Relaxed surfaces of Ca3Pd2Zn2As4 (P-3m1)

Miller indices refer to the conventional cell with roughly a = 4.3 Å, c = 15.3 Å. A slab's termination, or an adsorbate's site, needn't be the most stable one. Unless it was free, the lattice is the bulk crystal's, which may come from another functional.

A (0001) slab (4 As, 3 Ca, 2 Pd and 2 Zn atoms), relaxed in r2SCAN:
11
Lattice="4.1993 0 0 -2.0997 3.6367 0 0 0 28.4787" pbc="T T F"
Zn 0 2.424 7.765
As 2.1 1.212 8.103
Ca 0 0 10.079
As 0 2.424 12.128
Pd 2.1 1.212 12.177
Ca 0 0 14.239
Pd 0 2.424 16.302
As 2.1 1.212 16.351
Ca 0 0 18.4
As 0 2.424 20.376
Zn 2.1 1.212 20.714

A (0001) slab with O added as an adsorbate (12 As, 9 Ca, 1 O, 6 Pd and 6 Zn atoms), relaxed in r2SCAN with the first 18 atoms held:
34
Lattice="0 7.2734 0 -6.299 3.6367 0 0 0 28.4787" pbc="T T F"
Zn -4.199 2.424 6.515
Zn 0 2.424 6.515
Zn -2.1 6.061 6.515
As -2.1 1.212 6.853
As -4.199 4.849 6.853
As 0 4.849 6.853
Ca 0 0 8.829
Ca -2.1 3.637 8.829
Ca -4.199 7.273 8.829
Pd -2.1 1.212 10.927
As -4.199 2.424 10.878
As 0 2.424 10.878
Pd -4.199 4.849 10.927
Pd 0 4.849 10.927
As -2.1 6.061 10.878
Ca 0 0 12.989
Ca -2.1 3.637 12.989
Ca -4.199 7.273 12.989
Pd -4.199 2.424 14.939
As -2.087 1.205 15.113
Pd 0 2.424 15.12
As -0.012 4.842 15.113
As -4.199 4.863 15.113
Pd -2.1 6.061 15.12
Ca -6.148 3.55 17.189
Ca -2.25 3.55 17.189
Ca -4.199 7.447 17.189
O -4.199 2.424 17.908
As 0 2.424 19.215
As -2.1 6.061 19.215
Zn -2.02 1.166 19.772
As -4.199 2.424 19.806
Zn -0.08 4.803 19.772
Zn -4.199 4.941 19.772

A (0001) slab with O2H added as an adsorbate (12 As, 9 Ca, 1 H, 2 O, 6 Pd and 6 Zn atoms), relaxed in r2SCAN with the first 18 atoms held:
36
Lattice="0 7.2734 0 -6.299 3.6367 0 0 0 28.4787" pbc="T T F"
Zn -4.199 2.424 6.515
Zn 0 2.424 6.515
Zn -2.1 6.061 6.515
As -2.1 1.212 6.853
As -4.199 4.849 6.853
As 0 4.849 6.853
Ca 0 0 8.829
Ca -2.1 3.637 8.829
Ca -4.199 7.273 8.829
Pd -2.1 1.212 10.927
As -4.199 2.424 10.878
As 0 2.424 10.878
Pd -4.199 4.849 10.927
Pd 0 4.849 10.927
As -2.1 6.061 10.878
Ca 0 0 12.989
Ca -2.1 3.637 12.989
Ca -4.199 7.273 12.989
As -2.049 1.242 15.032
As -0.005 4.802 15.046
As -4.236 4.866 15.041
Pd -4.203 9.692 15.047
Pd -2.106 6.065 15.051
Pd -6.273 6.066 15.691
Ca -2.331 3.743 17.149
Ca -0.045 6.977 17.19
Ca -3.945 7.463 17.206
As -0.001 2.399 18.255
As -2.149 6.092 19.204
As -4.258 9.693 19.231
Zn -4.31 4.885 19.318
Zn -0.102 4.671 19.508
Zn -2.033 1.327 19.688
O -0.812 2.022 21.05
O -0.773 3.484 21.151
H -1.672 3.721 21.424

A (0001) slab with O2H added as an adsorbate (12 As, 9 Ca, 1 H, 2 O, 6 Pd and 6 Zn atoms), relaxed in r2SCAN with the first 18 atoms held:
36
Lattice="0 7.2734 0 -6.299 3.6367 0 0 0 28.4787" pbc="T T F"
Zn -4.199 2.424 6.515
Zn 0 2.424 6.515
Zn -2.1 6.061 6.515
As -2.1 1.212 6.853
As -4.199 4.849 6.853
As 0 4.849 6.853
Ca 0 0 8.829
Ca -2.1 3.637 8.829
Ca -4.199 7.273 8.829
Pd -2.1 1.212 10.927
As -4.199 2.424 10.878
As 0 2.424 10.878
Pd -4.199 4.849 10.927
Pd 0 4.849 10.927
As -2.1 6.061 10.878
Ca 0 0 12.989
Ca -2.1 3.637 12.989
Ca -4.199 7.273 12.989
As -2.134 1.237 15.045
As -4.2 4.791 15.033
As -6.262 8.514 15.047
Pd -6.297 6.068 15.052
Pd -2.106 6.067 15.053
Pd -4.194 9.674 15.694
Ca -0.208 0.154 17.156
Ca -1.87 3.825 17.191
Ca -4.232 6.96 17.207
As -4.179 2.439 18.258
As -0.021 2.489 19.24
As -2.151 6.091 19.201
Zn -2.179 1.291 19.332
Zn -6.198 8.669 19.497
Zn -4.263 4.752 19.712
O -4.185 3.303 21.026
O -5.515 9.94 21.123
H -5.466 9.581 22.018

A (0001) slab with O2H added as an adsorbate (12 As, 9 Ca, 1 H, 2 O, 6 Pd and 6 Zn atoms), relaxed in r2SCAN with the first 18 atoms held:
36
Lattice="0 7.2734 0 -6.299 3.6367 0 0 0 28.4787" pbc="T T F"
Zn -4.199 2.424 6.515
Zn 0 2.424 6.515
Zn -2.1 6.061 6.515
As -2.1 1.212 6.853
As -4.199 4.849 6.853
As 0 4.849 6.853
Ca 0 0 8.829
Ca -2.1 3.637 8.829
Ca -4.199 7.273 8.829
Pd -2.1 1.212 10.927
As -4.199 2.424 10.878
As 0 2.424 10.878
Pd -4.199 4.849 10.927
Pd 0 4.849 10.927
As -2.1 6.061 10.878
Ca 0 0 12.989
Ca -2.1 3.637 12.989
Ca -4.199 7.273 12.989
As -2.062 1.23 15.041
As 0 4.814 15.042
As -4.236 4.866 15.041
Pd -2.102 6.058 15.076
Pd -4.196 9.694 15.076
Pd -6.297 6.075 15.608
Ca -2.4 3.791 17.234
Ca -3.899 7.427 17.235
Ca -6.298 10.594 17.19
As 0 2.434 18.108
As -2.134 6.034 19.324
As -4.166 9.675 19.319
Zn -0.001 4.673 19.493
Zn -1.788 1.254 19.596
Zn -4.525 4.89 19.613
O -0.019 1.739 20.808
O -6.223 6.814 21.137
H -0.559 3.253 21.862

A (0001) slab (12 As, 9 Ca, 6 Pd and 6 Zn atoms), relaxed in r2SCAN with the first 18 atoms held:
33
Lattice="0 7.2734 0 -6.299 3.6367 0 0 0 28.4787" pbc="T T F"
Zn -4.199 2.424 6.515
Zn 0 2.424 6.515
Zn -2.1 6.061 6.515
As -2.1 1.212 6.853
As -4.199 4.849 6.853
As 0 4.849 6.853
Ca 0 0 8.829
Ca -2.1 3.637 8.829
Ca -4.199 7.273 8.829
Pd -2.1 1.212 10.927
As -4.199 2.424 10.878
As 0 2.424 10.878
Pd -4.199 4.849 10.927
Pd 0 4.849 10.927
As -2.1 6.061 10.878
Ca 0 0 12.989
Ca -2.1 3.637 12.989
Ca -4.199 7.273 12.989
As -2.099 1.212 15.11
Pd -4.199 2.425 15.062
Pd 0 2.424 15.061
As -4.199 4.849 15.111
As 0 4.849 15.11
Pd -2.099 6.061 15.062
Ca 0 0.005 17.162
Ca -2.095 3.634 17.162
Ca -4.204 7.271 17.162
As -4.199 2.425 19.139
As 0 2.424 19.131
As -2.099 6.061 19.139
Zn -2.101 1.212 19.472
Zn -4.198 4.848 19.472
Zn 0 4.85 19.472

A (0001) slab (4 As, 3 Ca, 2 Pd and 2 Zn atoms), relaxed in RPBE:
11
Lattice="4.2789 0 0 -2.1394 3.7056 0 0 0 28.7648" pbc="T T F"
Zn 0 2.47 7.75
As 2.139 1.235 8.117
Ca 0 0 10.149
As 0 2.47 12.241
Pd 2.139 1.235 12.271
Ca 0 0 14.382
As 2.139 1.235 16.524
Pd 0 2.47 16.494
Ca 0 0 18.616
As 0 2.47 20.648
Zn 2.139 1.235 21.015

A (0001) slab with H added as an adsorbate (12 As, 9 Ca, 1 H, 6 Pd and 6 Zn atoms), relaxed in RPBE with the first 24 atoms held:
34
Lattice="0 7.4112 0 -6.4183 3.7056 0 0 0 28.7648" pbc="T T F"
Zn -4.279 2.47 6.5
Zn 0 2.47 6.5
Zn -2.139 6.176 6.5
As -2.139 1.235 6.867
As -4.279 4.941 6.867
As 0 4.941 6.867
Ca 0 0 8.899
Ca -2.139 3.706 8.899
Ca -4.279 7.411 8.899
Pd -2.139 1.235 11.021
As -4.279 2.47 10.991
As 0 2.47 10.991
Pd -4.279 4.941 11.021
Pd 0 4.941 11.021
As -2.139 6.176 10.991
Ca 0 0 13.132
Ca -2.139 3.706 13.132
Ca -4.279 7.411 13.132
Pd -4.279 2.47 15.244
Pd 0 2.47 15.244
Pd -2.139 6.176 15.244
As -2.139 1.235 15.274
As -4.279 4.941 15.274
As 0 4.941 15.274
Ca -2.211 3.746 17.199
Ca 0 7.329 17.199
Ca -4.207 7.452 17.199
As -4.279 2.47 19.383
As -2.139 6.175 19.383
As 0 2.47 19.672
Zn -4.205 4.897 19.666
Zn 0 5.026 19.663
Zn -2.214 8.603 19.666
H 0 2.473 21.208
